Relaxed crystal structures

Rb3TmO3 (C2/m), relaxed in r2SCAN:
{"group": "C2/m", "cell": {"a": 7.632, "b": 12.178, "c": 7.143, "beta": 99.61}, "sites": [["Rb", "4g", 0, 0.259, 0], ["Rb", "4h", 0, 0.2039, 0.5], ["Rb", "4i", 0.6393, 0, 0.3607], ["Tm", "4i", 0.1778, 0, 0.1469], ["O", "8j", 0.3065, 0.1388, 0.267], ["O", "4i", 0.0994, 0, 0.8431]]}

Cs3TmO3 (C2/m), relaxed in r2SCAN:
{"group": "C2/m", "cell": {"a": 7.865, "b": 12.663, "c": 7.6, "beta": 101.47}, "sites": [["Cs", "4g", 0, 0.2111, 0], ["Cs", "4h", 0, 0.2641, 0.5], ["Cs", "4i", 0.3574, 0, 0.1488], ["Tm", "4i", 0.1685, 0, 0.6521], ["O", "4i", 0.1059, 0, 0.3642], ["O", "8j", 0.2058, 0.3653, 0.232]]}

Ba3Tm2O6 (R3), relaxed in r2SCAN:
{"group": "R3", "cell": {"a": 6.296, "c": 17.364}, "sites": [["Ba", "3a", 0, 0, 0.51], ["Ba", "3a", 0, 0, 0.2729], ["Ba", "3a", 0, 0, 0.7123], ["Tm", "3a", 0, 0, 0.0758], ["Tm", "3a", 0, 0, 0.8972], ["O", "9b", 0.2728, 0.0294, -0.0195], ["O", "9b", 0.5926, 0.0104, 0.4863]]}

Sr3Tm2O6 (R3), relaxed in r2SCAN:
{"group": "R3", "cell": {"a": 6.013, "c": 17.084}, "sites": [["Sr", "3a", 0, 0, 0.522], ["Sr", "3a", 0, 0, 0.2667], ["Sr", "3a", 0, 0, 0.7153], ["Tm", "3a", 0, 0, 0.0731], ["Tm", "3a", 0, 0, 0.8933], ["O", "9b", 0.2965, 0.0386, 0.9755], ["O", "9b", 0.608, 0.0094, 0.4834]]}

Pb3Tm4O9 (R3), relaxed in r2SCAN:
{"group": "R3", "cell": {"a": 5.912, "c": 24.788}, "sites": [["Pb", "3a", 0, 0, 0.986], ["Pb", "3a", 0, 0, 0.4231], ["Pb", "3a", 0, 0, 0.5894], ["Tm", "3a", 0, 0, 0.1616], ["Tm", "3a", 0, 0, 0.2881], ["Tm", "3a", 0, 0, 0.7238], ["Tm", "3a", 0, 0, 0.8497], ["O", "9b", 0.3166, 0.2368, 0.2288], ["O", "9b", 0.6914, 0.7436, 0.7873], ["O", "9b", 0.4232, 0.0132, 1.0023]]}

La2Tm4O9 (R-3), relaxed in r2SCAN:
{"group": "R-3", "cell": {"a": 5.866, "c": 24.718}, "sites": [["La", "6c", 0, 0, 0.0915], ["Tm", "6c", 0, 0, 0.2203], ["Tm", "6c", 0, 0, 0.3472], ["O", "9d", 0.5, 0, 0.5], ["O", "18f", 0.0248, 0.3018, 0.2826]]}
